Relaxed point defects in MgZnO2 (I41/amd)

Each is one defect in a periodic cell, named by the atoms that it adds and removes. Nearby atoms may have rearranged, and its site needn't be the most stable one. Unless it was free, the lattice is the bulk crystal's, which may come from another functional.

Cu in place of one Mg atom (CuMg19O40Zn20, charge +1, atomic moments summing to 1.9 μB), relaxed in r2SCAN:
80
Lattice="-8.4586 4.2293 0 -4.2293 -8.4586 0 4.2293 0 8.5073" pbc="T T T"
O -4.221 -6.416 0.029
O -8.461 -2.134 0.027
O -4.222 -2.099 0.036
Mg -4.258 -0.001 0.001
O -4.226 2.112 0.032
O -8.461 2.182 0.029
O 0.005 -0.003 2.03
Mg -4.224 -6.348 2.124
Zn -10.564 -4.23 2.13
O -8.461 -4.236 2.066
Zn -6.335 -4.228 2.12
O -4.226 -4.243 2.074
Zn -2.113 -4.228 2.126
Mg -8.455 -2.117 2.115
Mg -4.228 -2.117 2.123
O -8.462 0.006 2.071
Zn -6.347 0.001 2.127
O -4.224 0.002 2.079
Zn -2.124 -0.002 2.139
Mg -8.458 2.112 2.126
Mg -4.225 2.109 2.118
O -2.113 -6.354 2.153
O -6.337 -6.349 2.153
O -6.342 -2.117 2.157
O -2.11 -2.108 2.156
O -6.346 2.122 2.152
O -4.226 -6.365 4.205
Mg -6.34 -6.346 4.247
Mg -2.113 -6.342 4.247
Zn -8.452 -4.228 4.197
Zn 0 -4.225 4.248
O -8.458 -2.125 4.206
Mg -6.341 -2.116 4.246
O -4.227 -2.12 4.207
O 0.004 -2.097 4.206
Zn -4.229 -0.005 4.247
Mg -6.346 2.11 4.248
O -4.228 2.124 4.208
O -6.355 -4.235 4.287
Zn -4.226 -4.236 4.251
O -2.11 -4.233 4.287
Mg -2.113 -2.118 4.251
O -6.346 0 4.283
O -2.103 -0.001 4.285
Zn 0.001 -0.005 4.299
O 2.123 -0.002 4.286
O -2.107 -6.35 6.343
O -6.349 -2.122 6.34
O -2.111 -2.115 6.343
O -6.339 2.117 6.342
O -2.118 2.114 6.342
Zn -4.228 -6.343 6.376
Mg -6.342 -4.233 6.366
O -4.235 -4.238 6.422
Mg -2.108 -4.231 6.373
O 0.005 -4.234 6.423
Zn -8.458 -2.103 6.351
Zn -4.226 -2.119 6.363
Zn 0.003 -2.118 6.378
Mg -6.343 -0.004 6.37
O -4.23 0.002 6.42
Mg -2.12 -0.004 6.377
O 0.011 0.001 6.434
Mg 2.122 -0.002 6.373
Zn -4.23 2.096 6.353
O -8.458 -4.235 6.456
Zn -2.122 -6.334 8.501
Cu -8.455 -4.231 8.494
O -6.407 -4.236 8.459
Mg -4.196 -4.23 8.5
O -2.094 -4.237 8.462
Mg 0.005 -4.204 8.501
Zn -6.325 -2.107 8.5
Zn -2.115 -2.116 8.505
Zn 2.104 -2.13 8.504
O -6.342 -0.004 8.461
Mg -4.231 -0.029 8.5
O -2.131 0.002 8.464
O 2.184 0 8.465
Zn -2.102 2.098 8.502

Cu in place of one Mg atom (CuMg39O80Zn40, charge -1), relaxed in r2SCAN:
160
Lattice="8.4586 4.2293 -8.5073 4.2293 -8.4586 -8.5073 -4.2293 8.4586 -8.5073" pbc="T T T"
Mg 6.345 2.12 -21.273
O 8.459 2.094 -21.297
Mg 6.346 6.341 -21.272
O 6.329 4.231 -21.215
O 6.343 2.117 -19.183
O 6.346 6.346 -19.182
Mg 6.352 0 -19.147
O 8.461 -0.002 -19.1
Zn 4.224 2.114 -19.137
Zn 8.457 2.111 -19.144
O 4.227 4.231 -19.098
Mg 6.339 4.231 -19.139
Zn 4.229 6.343 -19.147
O 2.241 0.003 -17.054
O 6.348 0.004 -17.058
O 10.56 0.009 -17.053
O 2.118 4.241 -17.054
O 6.346 4.234 -17.052
Zn 10.601 -2.15 -17.014
O 8.446 -2.109 -16.975
Cu 0.002 0.004 -17.012
Mg 4.262 0.005 -17.013
Mg 8.459 -0.005 -17.014
Zn 2.081 2.086 -17.013
O 4.24 2.129 -16.975
Zn 6.344 2.119 -17.014
O 8.454 2.118 -16.976
Mg 4.223 4.23 -17.014
O 4.233 6.341 -16.971
Zn 6.348 6.345 -17.014
Mg 4.234 8.429 -17.015
O 4.232 10.453 -16.975
O 8.444 -4.23 -14.919
Zn 10.599 -4.229 -14.925
O 2.114 -2.111 -14.85
Mg 4.226 -2.111 -14.89
Mg 8.46 -2.118 -14.89
O 10.573 -2.118 -14.85
Zn 2.088 0 -14.924
O 4.243 0.001 -14.919
Zn 6.346 0.001 -14.881
O 8.457 -0.002 -14.93
Zn 10.574 -0.006 -14.893
Mg -0.003 2.097 -14.904
O 2.109 2.114 -14.851
Mg 4.222 2.111 -14.89
Mg 8.457 2.11 -14.89
O -0.003 4.245 -14.919
Zn 2.11 4.227 -14.894
O 4.226 4.227 -14.929
Zn 6.339 4.232 -14.884
Mg 4.229 6.337 -14.882
O 4.232 8.443 -14.919
Zn 2.119 8.463 -14.894
O 2.119 10.575 -14.851
Mg 4.231 10.592 -14.905
O 6.343 -2.114 -14.844
O -0.001 0 -14.782
O 6.342 2.118 -14.846
O 2.115 6.345 -14.845
O 6.346 6.346 -14.845
Zn 4.228 -4.234 -12.754
Zn 8.464 -4.23 -12.767
Mg 2.112 -2.11 -12.764
O 4.23 -2.118 -12.803
Mg 6.344 -2.114 -12.76
O 8.458 -2.11 -12.803
Zn 4.224 0.002 -12.767
Zn 8.46 0.006 -12.753
O 0 2.135 -12.79
Mg 2.113 2.11 -12.765
O 4.23 2.114 -12.801
Mg 6.347 2.118 -12.756
O 8.458 2.101 -12.813
Zn -0.002 4.231 -12.765
Zn 4.228 4.228 -12.756
O 0 6.343 -12.798
Mg 2.114 6.345 -12.761
O 4.229 6.346 -12.798
Mg 6.348 6.343 -12.756
Zn 0.002 8.46 -12.756
Zn 4.231 8.458 -12.765
O 2.116 -4.228 -12.721
O 6.348 -4.228 -12.718
Zn 0 0 -12.728
O 2.129 0 -12.709
O 6.34 0.001 -12.717
O -2.116 4.23 -12.721
O 2.116 4.23 -12.724
O 6.324 4.231 -12.731
O 2.114 8.46 -12.724
O 6.341 -6.345 -10.67
O 2.112 -2.118 -10.675
O 6.344 -2.115 -10.676
O 2.116 2.112 -10.675
O 6.347 2.115 -10.67
O -2.116 6.349 -10.67
O 2.115 6.344 -10.676
O 6.345 6.338 -10.67
Zn 4.229 -6.37 -10.598
Mg 2.119 -4.237 -10.631
O 4.229 -4.216 -10.601
Mg 6.34 -4.232 -10.631
Zn 4.229 -2.112 -10.64
O 0 0 -10.592
Mg 2.12 -0.002 -10.632
O 4.232 -0.001 -10.591
Mg 6.348 0.003 -10.631
O 8.459 -0.012 -10.601
Zn 0.002 2.119 -10.637
Zn 4.235 2.116 -10.629
Zn 8.459 2.142 -10.597
Mg -2.119 4.237 -10.631
O -0.003 4.233 -10.592
Mg 2.107 4.229 -10.64
O 4.212 4.227 -10.604
Mg 6.362 4.227 -10.616
Zn -0.003 6.349 -10.628
Zn 4.233 6.339 -10.628
Mg -2.133 8.461 -10.617
O 0.017 8.462 -10.603
O 2.111 4.225 -8.55
O 4.226 -6.223 -8.467
Mg 4.224 -4.198 -8.507
Zn 2.11 -2.115 -8.507
O 4.225 -2.11 -8.463
Zn 6.344 -2.114 -8.507
Mg 0 0.001 -8.507
O 2.112 -0.005 -8.545
Mg 4.235 0.001 -8.506
O 6.34 -0.011 -8.546
O 0.005 2.113 -8.469
Zn 2.115 2.11 -8.506
O 4.219 2.102 -8.468
Zn 6.379 2.145 -8.507
O -2.101 4.221 -8.546
Mg 0 4.236 -8.507
Mg 4.196 4.225 -8.507
O 6.218 4.227 -8.546
O 0.013 6.34 -8.468
Zn 2.115 6.344 -8.506
Zn -2.143 6.38 -8.507
Mg 4.229 -2.107 -6.374
O 0 0 -6.421
Zn 2.119 -0.001 -6.377
O 4.232 0.003 -6.421
Mg 0.002 2.12 -6.382
Mg 4.236 2.119 -6.383
Zn -2.116 4.236 -6.385
O 0.001 4.232 -6.422
Zn 2.112 4.229 -6.374
O 2.112 -2.115 -6.339
O 2.117 2.113 -6.338
Zn 0 0 -4.285
O 0 2.129 -4.306
O 4.229 2.116 -4.293
Mg 2.11 -2.112 -4.249
O 2.135 0.001 -4.224
Mg 2.111 2.112 -4.249
O 0 0 -2.231

Cu in place of one Mg atom (CuMg39O80Zn40, atomic moments summing to 1 μB), loosely relaxed in r2SCAN:
160
Lattice="8.4586 4.2293 -8.5073 4.2293 -8.4586 -8.5073 -4.2293 8.4586 -8.5073" pbc="T T T"
Mg 6.346 2.115 -21.277
O 8.459 2.131 -21.324
Mg 6.346 6.343 -21.277
O 6.356 4.228 -21.241
O 6.35 2.118 -19.188
O 6.349 6.338 -19.189
Mg 6.347 0.002 -19.145
O 8.458 0.003 -19.108
Zn 4.233 2.117 -19.138
Zn 8.459 2.115 -19.142
O 4.232 4.23 -19.108
Mg 6.346 4.229 -19.144
Zn 4.231 6.341 -19.147
O 2.179 0.002 -17.05
O 6.35 0.005 -17.056
O 10.564 0.014 -17.055
O 2.122 4.241 -17.054
O 6.347 4.231 -17.056
O 8.452 -2.11 -16.976
Zn 10.58 -2.116 -17.015
Mg 4.254 0.002 -17.015
Mg 8.459 0.003 -17.015
Zn 2.108 2.113 -17.015
O 4.24 2.121 -16.975
Zn 6.348 2.12 -17.015
O 8.456 2.118 -16.973
Mg 4.232 4.229 -17.015
O 4.235 6.337 -16.973
Zn 6.35 6.34 -17.015
Mg 4.232 8.428 -17.014
O 4.23 10.486 -16.98
O 0 0 -14.999
O 8.449 -4.233 -14.924
Zn 10.564 -4.23 -14.906
O 2.115 -2.115 -14.856
Mg 4.231 -2.113 -14.89
Mg 8.456 -2.115 -14.89
O 10.573 -2.114 -14.856
Zn 2.124 0.001 -14.907
O 4.239 0.004 -14.924
Zn 6.346 0.002 -14.884
O 8.457 0.003 -14.923
Mg 0 2.121 -14.91
O 2.115 2.116 -14.855
Mg 4.233 2.119 -14.889
Mg 8.46 2.116 -14.885
O -0.003 4.239 -14.919
Zn 2.113 4.232 -14.891
O 4.232 4.231 -14.922
Zn 6.345 4.228 -14.886
Mg 4.231 6.341 -14.882
O 4.233 8.449 -14.919
Zn 2.116 8.455 -14.891
O 2.114 10.572 -14.856
Mg 4.23 10.568 -14.91
O 6.344 -2.115 -14.849
O 6.349 2.119 -14.842
O 2.115 6.344 -14.846
O 6.347 6.337 -14.841
Zn 4.229 -4.228 -12.759
Zn 8.458 -4.23 -12.764
Mg 2.113 -2.113 -12.77
O 4.227 -2.11 -12.805
Mg 6.344 -2.115 -12.762
O 8.461 -2.118 -12.805
Zn 4.23 0.001 -12.764
Zn 8.459 -0.001 -12.759
O 0 2.099 -12.816
Mg 2.113 2.114 -12.769
O 4.23 2.115 -12.8
Mg 6.346 2.115 -12.753
O 8.459 2.126 -12.788
Zn -0.001 4.229 -12.765
Zn 4.229 4.227 -12.757
O -0.002 6.35 -12.795
Mg 2.115 6.344 -12.76
O 4.232 6.338 -12.795
Mg 6.346 6.343 -12.753
Zn 0 8.46 -12.757
Zn 4.231 8.459 -12.765
O 2.114 -4.229 -12.723
O 6.341 -4.232 -12.719
Zn 0 0 -12.743
O 2.103 0.001 -12.734
O 6.347 0.002 -12.719
O -2.114 4.228 -12.723
O 2.11 4.227 -12.725
O 6.359 4.228 -12.705
O 2.119 8.461 -12.725
O 6.343 -6.342 -10.667
O 2.109 -2.108 -10.681
O 6.344 -2.114 -10.676
O 2.109 2.112 -10.68
O 6.344 2.113 -10.667
O -2.114 6.342 -10.667
O 2.115 6.344 -10.674
O 6.344 6.346 -10.667
Zn 4.228 -6.331 -10.613
Mg 2.111 -4.222 -10.634
O 4.226 -4.216 -10.602
Mg 6.343 -4.225 -10.633
Zn 4.227 -2.111 -10.64
O 0 0 -10.589
Mg 2.113 0.002 -10.638
O 4.227 -0.001 -10.6
Mg 6.345 -0.004 -10.632
O 8.462 -0.013 -10.602
Zn -0.001 2.114 -10.635
Zn 4.227 2.112 -10.63
Zn 8.459 2.102 -10.613
Mg -2.111 4.223 -10.634
O 0.001 4.226 -10.6
Mg 2.112 4.228 -10.638
O 4.223 4.226 -10.599
Mg 6.341 4.229 -10.613
Zn 0.001 6.345 -10.63
Zn 4.228 6.343 -10.63
Mg -2.112 8.46 -10.614
O 0.006 8.462 -10.6
O 4.228 -6.257 -8.473
Mg 4.227 -4.199 -8.507
Zn 2.109 -2.111 -8.507
O 4.224 -2.108 -8.465
Zn 6.344 -2.115 -8.507
Mg 0 0 -8.507
O 2.112 -0.002 -8.549
Mg 4.227 0 -8.507
O 6.337 -0.011 -8.547
O 0.003 2.111 -8.465
Zn 2.111 2.11 -8.507
O 4.219 2.108 -8.467
Zn 6.351 2.116 -8.507
O -2.105 4.216 -8.547
Mg 0 4.226 -8.508
O 2.109 4.225 -8.548
Mg 4.205 4.227 -8.508
O 6.28 4.228 -8.541
Zn -2.121 6.346 -8.508
O 0.007 6.339 -8.469
Zn 2.115 6.344 -8.508
Zn 2.113 -4.225 -6.384
Mg 4.228 -2.111 -6.375
O 0 0 -6.425
Zn 2.114 0.001 -6.379
O 4.227 -0.001 -6.414
Mg -0.001 2.113 -6.377
Mg 4.225 2.111 -6.381
Zn -2.112 4.224 -6.384
O 0.001 4.227 -6.415
Zn 2.113 4.228 -6.376
O 2.112 -2.108 -6.333
O 2.11 2.11 -6.334
Zn 0 0 -4.271
O -0.001 2.104 -4.281
O 4.229 2.115 -4.292
Mg 2.113 -2.114 -4.245
O 2.099 0.001 -4.198
Mg 2.113 2.113 -4.245
O 0 -0.001 -2.018
Cu 0 0 -0.001
